Relaxed structures from a DFT study of interstitial H near the interface of amorphous HfO2 on monolayer WSe2

They can include metastable forms and reference structures, such as a clean host or a free molecule. Learned potentials proposed many of the starting structures, and made any amorphous part.

A periodic cell (H9Hf50O104Se32W16, charge -1), relaxed in r2SCAN+rVV10:
211
Lattice="13.1978 0 0 0 11.4296 0 0 0 20.1295" pbc="T T T"
Se 7.014 3.508 1.544
Se 8.685 6.393 1.537
Se 2.05 0.644 1.627
Se 5.358 0.684 1.608
Se 8.7 0.656 1.552
Se 11.992 0.658 1.594
Se 0.425 3.51 1.592
Se 3.69 3.487 1.611
Se 10.36 3.506 1.554
Se 2.059 6.38 1.609
Se 5.325 6.369 1.564
Se 12.003 6.363 1.591
Se 0.424 9.231 1.599
Se 10.352 9.241 1.575
Se 3.683 9.267 1.609
Se 7.046 9.254 1.566
W 8.692 2.568 3.205
W 7.028 5.426 3.189
W 10.331 5.417 3.214
W 5.367 8.303 3.205
W 8.689 8.291 3.221
W 10.333 11.142 3.248
W 7.047 11.157 3.231
W 2.052 2.549 3.284
W 5.376 2.589 3.257
W 11.972 2.562 3.259
W 0.415 5.413 3.267
W 3.695 5.407 3.25
W 2.068 8.285 3.274
W 11.977 8.269 3.256
W 0.414 11.124 3.291
W 3.717 11.144 3.286
Se 5.375 6.385 4.835
Se 5.412 0.687 4.93
Se 8.686 0.682 4.901
Se 11.959 0.664 4.939
Se 0.402 3.52 4.941
Se 3.704 3.514 4.926
Se 7.066 3.542 4.863
Se 10.308 3.529 4.896
Se 2.053 6.373 4.92
Se 8.67 6.371 4.859
Se 11.952 6.363 4.925
Se 0.414 9.214 4.949
Se 3.745 9.223 4.923
Se 7.027 9.237 4.881
Se 10.321 9.231 4.915
Se 2.065 0.645 4.963
H 5.819 6.68 7.043
H 2.795 5.501 7.23
O 5.485 3.44 7.272
H 8.472 7.061 7.321
H 0.344 0.305 7.54
O 3.53 5.974 7.642
O 0.933 2.074 7.736
O 0.074 10.811 7.682
O 10.977 2.491 7.81
O 6.114 6.326 7.896
O 8.377 7.754 7.989
O 3.09 9.31 7.955
Hf 5.975 1.722 8.105
O 4.039 0.966 8.212
O 13.089 5.061 8.373
O 1.036 7.717 8.446
O 7.983 1.338 8.454
Hf 12.691 3.182 8.583
Hf 5.008 4.706 8.736
O 11.889 8.642 8.848
Hf 2.411 1.879 9.026
O 10.652 6.387 8.989
Hf 3.013 7.552 8.951
O 6.026 11.154 8.975
Hf 0.555 9.639 9.145
O 3.218 3.752 9.189
Hf 4.08 10.448 9.233
Hf 9.984 8.255 9.317
Hf 9.936 2.015 9.355
O 5.074 8.523 9.362
Hf 12.727 6.696 9.474
Hf 6.825 7.488 9.495
O 8.776 3.749 9.602
O 2.071 11.334 9.609
O 5.816 2.884 9.719
O 9.878 11.225 9.749
O 8.106 9.199 9.879
Hf 7.814 11.229 9.906
O 0.866 2.997 10.178
O 6.458 5.477 10.171
O 4.017 6.068 10.193
O 11.746 1.373 10.273
O 11.331 3.697 10.28
O 2.343 8.998 10.387
O 1.542 6.251 10.521
Hf 9.926 5.193 10.588
O 8.796 7.022 10.735
O 13.093 10.668 10.893
Hf 7.306 3.325 11.027
Hf 2.304 4.453 10.955
O 13.127 8.128 11.048
O 8.369 1.457 11.097
O 3.129 1.787 11.057
O 10.486 8.988 11.205
O 11.592 6.128 11.332
O 4.221 10.713 11.352
Hf 11.188 11.119 11.382
O 6.384 7.824 11.605
O 7.043 10.5 11.706
Hf 1.781 11.241 11.682
Hf 12.647 2.725 11.791
Hf 5.19 6.06 11.883
Hf 1.733 7.822 11.986
O 8.885 4.328 12.119
Hf 8.44 8.748 12.097
O 6.286 1.93 12.328
O 3.744 4.632 12.348
O 0.864 4.298 12.369
O 3.789 7.803 12.429
Hf 4.382 1.296 12.488
O 0.864 1.44 12.475
O 6.362 4.474 12.493
Hf 11.739 7.683 12.614
Hf 5.238 9.367 12.595
O 11.277 1.282 12.72
O 1.433 9.613 12.939
O 9.349 10.663 12.891
Hf 7.63 0.52 13.149
O 2.916 0.198 13.365
O 11.823 3.736 13.381
O 0.479 7.069 13.399
O 9.77 8.062 13.511
O 11.91 9.626 13.51
O 5.57 11.301 13.627
O 7.114 8.921 13.726
O 8.569 2.24 13.806
Hf 7.845 4.215 13.927
O 3.64 2.492 13.997
O 5.168 6.29 14.036
O 7.983 6.218 14.098
Hf 0.094 5.092 14.177
O 11.492 6.244 14.15
H 0.114 0.291 14.259
Hf 10.56 2.406 14.251
Hf 4.208 4.366 14.449
Hf 1.788 1.467 14.522
O 2.584 5.59 14.584
O 4.708 9.023 14.617
Hf 0.468 9.844 14.764
Hf 10.29 10 14.785
O 0.727 3.164 14.882
O 6.202 3.864 15.038
O 9.622 4.257 15.116
Hf 6.595 7.507 15.078
O 7.669 11.332 15.118
Hf 9.776 6.482 15.151
Hf 3.363 7.326 15.234
O 10.238 0.627 15.267
Hf 5.597 10.732 15.587
O 1.732 11.157 15.649
O 1.775 8.511 15.688
O 12.048 10.293 15.941
O 10.213 8.317 15.955
O 11.512 2.575 16.104
O 13.101 5.196 16.241
O 7.938 6.874 16.426
O 5.102 7.104 16.359
O 2.286 2.106 16.555
O 4.212 4.036 16.55
O 6.614 9.318 16.593
O 6.087 1.151 16.651
O 8.141 2.835 16.845
Hf 8.336 0.739 16.915
Hf 0.238 3.223 16.93
O 4.096 11.058 16.948
Hf 6.2 3.387 17.037
Hf 11.417 0.514 17.1
O 10.155 5.795 17.099
O 2.856 6.636 17.054
O 9.685 10.545 17.088
O 12.669 7.917 17.212
Hf 10.085 3.687 17.257
Hf 1.986 0.168 17.574
O 0.097 1.14 17.583
Hf 1.517 7.997 17.814
Hf 10.812 8.781 17.861
O 9.977 1.625 17.967
O 6.457 5.144 17.99
Hf 3.213 3.138 18.116
Hf 12.319 6.05 18.12
O 11.856 4.005 18.231
Hf 4.694 6.485 18.184
Hf 8.178 6.408 18.3
O 1.398 3.746 18.436
O 1.383 9.926 18.395
O 7.357 0.009 18.513
Hf 5.152 0.528 18.474
Hf 7.03 9.386 18.55
O 8.816 8.369 18.608
O 5.261 2.621 18.659
O 11.757 10.465 18.671
O 3.19 1.172 18.892
O 8.974 4.525 18.927
O 6.417 7.461 18.895
O 3.566 8.075 18.896
H 12.711 10.341 18.855
O 0.817 6.564 18.986
O 3.58 5.017 19.142
O 11.04 7.222 19.09
H 2.656 5.338 19.228
H 4.035 8.898 19.169
O 5.29 10.121 19.263
H 8.412 3.943 19.454

A periodic cell (H9Hf50O104Se32W16, charge +1), relaxed in r2SCAN+rVV10:
211
Lattice="13.1978 0 0 0 11.4296 0 0 0 20.1295" pbc="T T T"
Se 8.654 0.664 1.547
Se 6.967 3.515 1.531
Se 10.317 3.512 1.548
Se 8.638 6.406 1.525
Se 2.007 0.654 1.627
Se 5.307 0.686 1.602
Se 11.948 0.668 1.593
Se 0.378 3.516 1.587
Se 3.638 3.487 1.608
Se 2.009 6.39 1.603
Se 5.277 6.384 1.557
Se 11.951 6.378 1.57
Se 0.379 9.242 1.596
Se 3.636 9.283 1.615
Se 6.998 9.269 1.56
Se 10.307 9.253 1.569
W 5.33 2.596 3.248
W 8.644 2.577 3.195
W 3.65 5.414 3.239
W 6.981 5.435 3.175
W 10.286 5.428 3.201
W 5.32 8.314 3.205
W 8.642 8.303 3.211
W 11.929 8.277 3.248
W 7.001 11.168 3.228
W 10.287 11.151 3.243
W 2.002 2.557 3.284
W 11.925 2.571 3.255
W 0.361 5.423 3.255
W 2.022 8.295 3.273
W 0.37 11.134 3.289
W 3.67 11.156 3.292
Se 7.021 3.553 4.849
Se 5.332 6.391 4.828
Se 8.623 6.38 4.844
Se 5.37 0.701 4.931
Se 8.64 0.694 4.894
Se 11.911 0.673 4.935
Se 0.349 3.534 4.936
Se 3.658 3.523 4.917
Se 10.258 3.541 4.884
Se 2.005 6.374 4.909
Se 11.901 6.372 4.914
Se 0.364 9.22 4.943
Se 3.696 9.231 4.931
Se 6.984 9.247 4.876
Se 10.273 9.239 4.908
Se 2.017 0.657 4.963
H 5.831 6.656 7.041
H 2.843 5.736 7.131
O 5.44 3.433 7.255
H 8.486 7.063 7.299
H 0.372 0.376 7.501
O 0.968 2.108 7.732
O 3.533 6.091 7.709
O 0.13 10.885 7.702
O 10.996 2.531 7.783
O 6.136 6.306 7.894
O 8.395 7.737 7.989
Hf 5.962 1.72 8.06
O 2.824 9.381 8.196
O 4.028 0.967 8.274
O 7.979 1.338 8.418
O 13.119 5.092 8.443
Hf 12.713 3.219 8.537
O 1.049 7.69 8.557
Hf 5.004 4.699 8.722
O 11.951 8.675 8.917
O 6.033 11.134 8.925
O 10.688 6.432 9.012
Hf 2.388 1.885 9.07
O 3.179 3.782 9.143
Hf 2.999 7.511 9.117
Hf 0.658 9.675 9.093
Hf 9.894 2 9.265
Hf 10.012 8.302 9.288
Hf 4.085 10.479 9.267
O 5.005 8.523 9.35
Hf 6.836 7.472 9.475
O 8.794 3.732 9.582
Hf 12.735 6.716 9.554
O 5.83 2.888 9.686
O 9.865 11.146 9.653
O 2.103 11.389 9.776
O 8.097 9.186 9.861
Hf 7.806 11.211 9.866
O 0.81 2.91 10.197
O 6.505 5.462 10.183
O 4.084 6.028 10.216
O 11.653 1.352 10.277
O 11.349 3.709 10.275
Hf 9.9 5.221 10.563
O 1.64 6.227 10.601
O 2.242 9.042 10.648
O 8.79 7.031 10.709
O 13.066 10.606 10.943
Hf 7.315 3.31 11.01
Hf 2.378 4.343 10.999
O 8.407 1.432 11.058
O 3.128 2.121 11.14
O 13.129 8.016 11.21
O 10.494 8.968 11.213
Hf 11.137 11.088 11.308
O 11.548 6.075 11.394
O 4.233 10.756 11.355
O 6.398 7.826 11.586
Hf 12.538 2.769 11.695
O 7.054 10.492 11.682
Hf 1.781 10.868 11.805
Hf 5.241 6.051 11.893
O 8.857 4.355 12.089
Hf 1.727 7.684 12.142
Hf 8.446 8.737 12.068
O 6.291 1.881 12.258
Hf 4.378 1.294 12.415
O 0.859 4.197 12.363
O 3.759 4.67 12.396
O 3.828 7.792 12.442
O 6.333 4.413 12.52
Hf 5.279 9.354 12.601
O 0.667 1.158 12.737
Hf 11.703 7.646 12.667
O 11.358 1.208 12.768
O 9.386 10.672 12.858
Hf 7.637 0.51 13.118
H 12.983 0.842 13.054
O 1.396 9.449 13.187
O 2.907 0.204 13.329
O 11.756 3.718 13.319
O 9.748 8.063 13.514
O 0.452 7.037 13.595
O 5.579 11.292 13.612
O 7.153 8.94 13.704
O 11.942 9.508 13.695
O 8.578 2.246 13.755
Hf 7.863 4.227 13.92
O 3.739 2.465 14.012
Hf 0.031 5.024 14.134
O 7.992 6.226 14.092
O 5.243 6.302 14.059
O 11.445 6.186 14.161
Hf 10.537 2.396 14.266
Hf 4.305 4.365 14.443
Hf 1.945 1.549 14.565
O 2.691 5.587 14.6
O 4.802 8.992 14.619
O 0.683 3.08 14.842
Hf 10.25 10.015 14.784
O 6.264 3.888 15.084
O 9.613 4.245 15.136
Hf 6.646 7.536 15.091
Hf 0.351 9.38 15.111
O 7.691 11.37 15.101
Hf 9.757 6.488 15.169
O 10.253 0.636 15.272
Hf 3.505 7.284 15.272
O 1.233 11.242 15.467
Hf 5.623 10.738 15.56
O 2.1 8.611 15.803
O 10.188 8.336 15.953
O 11.503 2.595 16.105
O 13.164 5.167 16.146
O 11.937 10.293 16.059
O 7.958 6.848 16.446
O 5.204 7.097 16.413
O 2.328 2.074 16.506
O 4.234 3.98 16.542
O 6.066 1.137 16.644
O 6.676 9.353 16.591
O 12.95 7.989 16.79
O 4.008 11.075 16.812
Hf 8.298 0.774 16.943
O 8.138 2.855 16.866
Hf 0.238 3.221 16.928
Hf 11.404 0.576 17.137
Hf 6.207 3.392 17.078
O 10.208 5.826 17.095
O 2.962 6.57 17.09
O 9.598 10.604 17.133
Hf 10.094 3.721 17.271
Hf 1.95 0.135 17.45
O 0.091 1.187 17.604
Hf 10.765 8.924 17.82
Hf 12.384 6.138 17.886
Hf 1.705 7.996 17.852
O 9.966 1.675 17.99
Hf 3.233 3.126 18.122
O 6.462 5.136 18.051
O 11.912 4.102 18.164
Hf 4.748 6.472 18.24
Hf 8.169 6.427 18.334
O 1.388 9.939 18.336
Hf 5.088 0.504 18.431
O 1.428 3.761 18.386
O 7.311 0.055 18.545
O 8.868 8.378 18.609
Hf 7.074 9.43 18.555
O 5.244 2.58 18.672
O 11.702 10.565 18.724
O 3.124 1.129 18.81
O 9.009 4.568 18.929
O 0.805 6.604 18.881
O 11.289 7.42 18.919
O 6.466 7.494 18.909
O 3.619 8.079 18.938
H 12.632 10.441 18.986
O 3.635 4.976 19.161
H 4.118 8.914 19.164
O 5.256 10.086 19.156
H 2.716 5.296 19.269
H 8.494 3.985 19.505

A periodic cell (H9Hf50O104Se32W16, charge +1), relaxed in r2SCAN+rVV10:
211
Lattice="13.1978 0 0 0 11.4296 0 0 0 20.1295" pbc="T T T"
Se 8.638 0.652 1.539
Se 6.954 3.503 1.523
Se 10.3 3.501 1.545
Se 8.624 6.394 1.523
Se 1.991 0.644 1.62
Se 5.291 0.674 1.593
Se 11.931 0.654 1.583
Se 0.362 3.504 1.589
Se 3.62 3.475 1.605
Se 1.991 6.376 1.598
Se 5.259 6.37 1.552
Se 11.934 6.364 1.565
Se 0.364 9.227 1.588
Se 10.29 9.24 1.559
Se 3.619 9.268 1.605
Se 6.982 9.257 1.553
W 5.315 2.583 3.24
W 8.629 2.563 3.189
W 11.907 2.554 3.25
W 3.632 5.4 3.235
W 6.965 5.423 3.169
W 10.271 5.415 3.201
W 5.303 8.302 3.197
W 8.626 8.292 3.205
W 11.911 8.264 3.239
W 10.27 11.138 3.235
W 6.984 11.156 3.219
W 1.988 2.544 3.284
W 0.343 5.412 3.254
W 2.006 8.281 3.267
W 0.354 11.12 3.279
W 3.656 11.142 3.282
Se 7.007 3.541 4.839
Se 5.315 6.378 4.819
Se 8.605 6.369 4.84
Se 5.354 0.687 4.921
Se 8.622 0.679 4.888
Se 11.896 0.655 4.926
Se 0.327 3.522 4.933
Se 3.649 3.51 4.917
Se 10.244 3.524 4.885
Se 1.99 6.362 4.908
Se 11.884 6.364 4.911
Se 0.347 9.208 4.934
Se 3.68 9.218 4.923
Se 6.966 9.236 4.867
Se 10.257 9.227 4.901
Se 2.003 0.639 4.954
H 5.845 6.7 7.014
H 2.86 5.784 7.145
H 8.496 7.155 7.244
O 5.519 3.422 7.259
H 0.403 0.419 7.449
O 1.06 2.142 7.658
O 3.56 6.138 7.714
O 0.158 10.932 7.661
O 11.16 2.246 7.912
O 6.16 6.339 7.858
O 8.414 7.801 7.962
Hf 6.032 1.713 8.094
O 2.842 9.412 8.214
O 4.08 0.975 8.287
O 13.139 5.198 8.272
Hf 12.799 3.309 8.367
O 8.033 1.326 8.487
O 1.07 7.74 8.523
Hf 5.048 4.714 8.685
O 11.968 8.691 8.88
O 6.069 11.117 8.93
Hf 2.441 1.914 9.031
O 10.72 6.454 9.022
O 3.227 3.805 9.08
Hf 3.007 7.532 9.134
Hf 0.659 9.714 9.051
Hf 10.033 8.315 9.28
Hf 4.111 10.497 9.284
Hf 9.998 1.962 9.425
O 4.993 8.51 9.383
Hf 12.765 6.743 9.502
Hf 6.867 7.471 9.458
O 8.848 3.683 9.62
O 5.853 2.893 9.702
O 2.092 0.013 9.769
O 9.928 11.172 9.802
O 8.127 9.179 9.894
Hf 7.837 11.201 9.902
O 0.833 3.013 10.07
O 11.439 3.717 10.078
O 6.5 5.479 10.136
O 4.058 5.958 10.24
Hf 9.925 5.21 10.549
O 1.649 6.279 10.546
O 8.767 6.974 10.626
O 2.189 9.099 10.648
Hf 2.482 4.409 10.949
O 13.007 10.645 10.893
O 11.343 1.469 10.982
Hf 7.332 3.3 11.027
O 8.316 1.405 11.12
O 3.126 2.2 11.113
O 13.086 7.997 11.203
O 10.491 8.895 11.218
O 11.614 5.939 11.392
O 4.229 10.784 11.355
Hf 12.649 2.983 11.607
O 6.404 7.809 11.575
Hf 11.116 10.959 11.56
O 6.993 10.489 11.687
Hf 1.682 10.913 11.769
Hf 5.263 6.044 11.897
O 8.906 4.347 12.099
Hf 1.692 7.726 12.128
Hf 8.43 8.65 12.074
O 6.242 1.936 12.342
O 0.935 4.296 12.34
Hf 4.331 1.317 12.408
O 3.804 4.644 12.409
O 3.804 7.799 12.406
O 6.403 4.457 12.491
Hf 5.264 9.354 12.597
O 0.515 1.269 12.694
Hf 11.69 7.539 12.673
O 9.294 10.551 12.874
Hf 7.553 0.504 13.118
H 12.835 0.92 13.081
O 1.327 9.492 13.168
O 2.799 0.269 13.262
O 11.803 3.565 13.32
O 9.711 7.756 13.344
O 11.337 0.588 13.422
O 0.46 7.036 13.59
O 5.514 11.296 13.625
O 8.634 2.187 13.735
O 7.122 8.894 13.698
O 11.875 9.392 13.683
Hf 7.894 4.17 13.936
O 3.693 2.462 14.028
O 5.205 6.295 14.058
Hf 0.099 5.041 14.188
O 11.483 6.102 14.208
O 7.934 6.158 14.163
Hf 10.578 2.294 14.329
Hf 4.279 4.357 14.46
Hf 1.883 1.568 14.558
O 2.641 5.576 14.592
O 4.766 8.993 14.617
Hf 10.29 10.271 14.768
O 0.683 3.125 14.874
O 6.243 3.838 15.053
Hf 9.745 6.516 15.141
Hf 6.629 7.521 15.108
Hf 0.291 9.424 15.089
O 7.653 11.355 15.108
O 9.618 4.219 15.15
Hf 3.466 7.282 15.258
O 1.246 11.26 15.473
O 9.993 0.754 15.598
Hf 5.599 10.731 15.576
O 10.102 8.487 15.807
O 2.022 8.588 15.768
O 11.935 10.511 15.975
O 11.524 2.582 16.151
O 0.023 5.205 16.192
O 5.169 7.095 16.404
O 2.295 2.094 16.517
O 4.213 3.99 16.544
O 7.972 6.865 16.458
O 6.654 9.348 16.605
O 6.061 1.143 16.653
O 12.824 8.091 16.778
O 3.996 11.085 16.827
O 8.122 2.876 16.885
Hf 8.287 0.808 16.964
Hf 0.236 3.238 16.969
Hf 6.185 3.395 17.07
O 10.264 5.877 17.052
O 2.93 6.584 17.078
Hf 11.362 0.597 17.338
Hf 10.093 3.749 17.264
O 9.592 10.639 17.397
Hf 1.93 0.166 17.461
O 0.086 1.208 17.686
Hf 1.681 8.026 17.831
Hf 10.727 8.901 17.759
Hf 12.343 6.159 17.897
O 6.421 5.148 18.039
O 9.957 1.783 18.115
Hf 3.224 3.131 18.136
O 11.906 4.136 18.18
Hf 4.715 6.493 18.238
Hf 8.112 6.442 18.346
O 1.362 9.958 18.334
Hf 5.083 0.507 18.445
O 1.422 3.76 18.437
O 7.265 0.071 18.582
O 8.838 8.351 18.611
Hf 7.079 9.455 18.564
O 5.231 2.592 18.671
O 11.797 10.451 18.703
O 3.114 1.142 18.823
O 9.011 4.614 18.909
O 0.779 6.66 18.867
O 11.261 7.446 18.931
O 6.426 7.51 18.916
O 3.581 8.112 18.908
H 12.751 10.282 18.857
H 4.099 8.943 19.13
O 3.62 4.991 19.163
O 5.234 10.077 19.154
H 2.697 5.299 19.274
H 8.531 4.002 19.485

A periodic cell (H9Hf50O104Se32W16, net moment 1 μB), relaxed in r2SCAN+rVV10:
211
Lattice="13.1978 0 0 0 11.4296 0 0 0 20.1295" pbc="T T T"
Se 8.698 0.65 1.547
Se 7.018 3.501 1.544
Se 8.683 6.388 1.538
Se 2.056 0.64 1.62
Se 11.993 0.645 1.592
Se 5.362 0.676 1.615
Se 0.426 3.504 1.591
Se 3.697 3.479 1.607
Se 10.362 3.502 1.555
Se 2.069 6.377 1.599
Se 5.329 6.361 1.571
Se 12.002 6.353 1.589
Se 0.424 9.226 1.594
Se 7.051 9.246 1.565
Se 10.353 9.234 1.577
Se 3.69 9.256 1.602
W 8.696 2.56 3.206
W 7.033 5.413 3.193
W 10.323 5.418 3.215
W 5.375 8.305 3.204
W 8.693 8.282 3.224
W 7.052 11.144 3.232
W 10.325 11.142 3.248
W 2.05 2.544 3.28
W 11.976 2.545 3.258
W 5.382 2.591 3.261
W 0.438 5.418 3.262
W 3.692 5.389 3.251
W 2.059 8.278 3.27
W 11.981 8.254 3.253
W 0.43 11.121 3.29
W 3.716 11.128 3.282
Se 5.374 6.375 4.831
Se 5.411 0.676 4.923
Se 8.686 0.676 4.906
Se 11.964 0.652 4.94
Se 0.405 3.516 4.935
Se 3.709 3.504 4.932
Se 7.07 3.534 4.872
Se 10.314 3.523 4.894
Se 2.062 6.372 4.925
Se 8.67 6.365 4.867
Se 11.958 6.353 4.922
Se 0.415 9.209 4.949
Se 3.743 9.213 4.92
Se 7.032 9.23 4.888
Se 10.327 9.225 4.913
Se 2.071 0.642 4.964
H 5.755 6.742 7.063
O 5.493 3.444 7.266
H 2.716 5.425 7.38
H 8.473 7.018 7.356
H 0.337 0.289 7.562
O 3.493 5.945 7.627
O 0.928 2.074 7.726
O 0.071 10.79 7.677
O 10.98 2.49 7.804
O 6.062 6.363 7.898
O 3.18 9.283 7.91
O 8.374 7.736 7.994
Hf 5.971 1.73 8.127
O 4.034 0.97 8.203
O 13.1 5.065 8.341
O 1.042 7.731 8.44
O 7.98 1.34 8.45
Hf 12.691 3.191 8.582
Hf 4.998 4.712 8.734
O 11.881 8.631 8.841
Hf 3.022 7.559 8.933
Hf 2.405 1.875 9.024
O 10.651 6.376 8.983
O 6.022 11.162 8.982
O 3.213 3.749 9.181
Hf 0.521 9.634 9.175
Hf 4.081 10.447 9.232
Hf 9.979 8.244 9.327
Hf 9.933 2.015 9.351
O 5.085 8.532 9.415
Hf 12.732 6.689 9.465
Hf 6.822 7.493 9.509
O 8.78 3.751 9.603
O 2.066 11.326 9.6
O 5.808 2.896 9.726
O 9.876 11.226 9.748
O 8.107 9.196 9.879
Hf 7.815 11.227 9.909
O 0.864 2.997 10.174
O 6.451 5.483 10.159
O 4.001 6.061 10.19
O 11.728 1.382 10.288
O 11.346 3.712 10.271
O 2.351 8.994 10.355
O 1.522 6.243 10.518
Hf 9.934 5.193 10.591
O 8.805 7.021 10.744
O 13.086 10.687 10.905
Hf 7.311 3.33 11.03
Hf 2.302 4.454 10.955
O 13.132 8.147 11.029
O 8.37 1.459 11.096
O 3.125 1.78 11.052
O 10.488 8.992 11.208
O 11.601 6.142 11.324
O 4.217 10.717 11.354
Hf 11.175 11.127 11.395
O 6.399 7.815 11.623
O 7.048 10.5 11.707
Hf 1.782 11.26 11.683
Hf 12.645 2.732 11.796
Hf 5.184 6.061 11.88
Hf 1.737 7.827 11.97
O 8.892 4.323 12.121
Hf 8.443 8.747 12.105
O 6.289 1.937 12.329
O 3.744 4.629 12.349
O 0.865 4.3 12.372
O 3.792 7.803 12.415
Hf 4.384 1.301 12.487
O 0.87 1.458 12.477
O 6.371 4.485 12.489
Hf 11.745 7.691 12.611
Hf 5.239 9.369 12.584
O 11.283 1.287 12.737
O 1.443 9.617 12.926
O 9.356 10.671 12.895
Hf 7.631 0.526 13.149
O 2.916 0.205 13.366
O 11.824 3.744 13.387
O 0.486 7.075 13.384
O 9.778 8.069 13.518
O 11.915 9.633 13.508
O 5.571 11.306 13.62
O 7.119 8.932 13.732
O 8.571 2.245 13.814
Hf 7.848 4.221 13.926
O 3.643 2.495 14
O 5.164 6.291 14.032
O 7.991 6.224 14.094
H 0.131 0.287 14.239
Hf 0.102 5.098 14.179
O 11.501 6.255 14.152
Hf 10.562 2.413 14.26
Hf 1.792 1.475 14.523
Hf 4.204 4.371 14.45
O 2.578 5.595 14.585
O 4.705 9.026 14.606
Hf 0.475 9.853 14.753
Hf 10.299 10.006 14.789
O 0.728 3.17 14.89
O 6.201 3.87 15.036
O 9.625 4.266 15.127
Hf 6.593 7.508 15.065
O 7.666 11.335 15.12
Hf 9.783 6.489 15.152
Hf 3.359 7.333 15.232
O 10.227 0.634 15.285
Hf 5.597 10.733 15.576
O 1.774 8.518 15.692
O 1.731 11.166 15.653
O 12.057 10.309 15.936
O 10.218 8.324 15.961
O 11.516 2.579 16.114
O 13.102 5.201 16.25
O 7.935 6.88 16.42
O 5.099 7.11 16.353
O 6.086 1.158 16.646
O 2.287 2.111 16.562
O 4.212 4.046 16.557
O 6.61 9.317 16.586
Hf 8.342 0.745 16.909
O 8.144 2.841 16.853
Hf 0.24 3.229 16.937
Hf 6.199 3.382 17.029
O 4.101 11.054 16.95
Hf 11.419 0.516 17.112
O 10.153 5.809 17.115
O 2.853 6.641 17.055
O 9.689 10.546 17.105
O 12.668 7.922 17.222
Hf 10.088 3.692 17.263
Hf 1.984 0.171 17.576
O 0.099 1.144 17.597
Hf 1.516 8.003 17.815
Hf 10.81 8.781 17.87
O 9.98 1.631 17.977
O 6.457 5.141 17.99
Hf 3.215 3.138 18.117
Hf 12.322 6.055 18.126
O 11.856 4.013 18.244
Hf 4.692 6.48 18.173
Hf 8.172 6.403 18.286
O 1.385 9.929 18.409
O 7.357 0.007 18.505
Hf 5.156 0.526 18.465
O 1.401 3.744 18.451
Hf 7.033 9.383 18.53
O 8.815 8.361 18.622
O 5.263 2.618 18.662
O 11.767 10.46 18.679
H 12.725 10.329 18.84
O 3.193 1.17 18.899
O 8.97 4.526 18.939
O 6.412 7.461 18.897
O 3.57 8.071 18.907
O 0.819 6.572 19.002
O 11.058 7.233 19.12
O 3.58 5.019 19.154
H 2.653 5.338 19.215
H 4.048 8.895 19.162
O 5.303 10.125 19.284
H 8.376 3.932 19.416
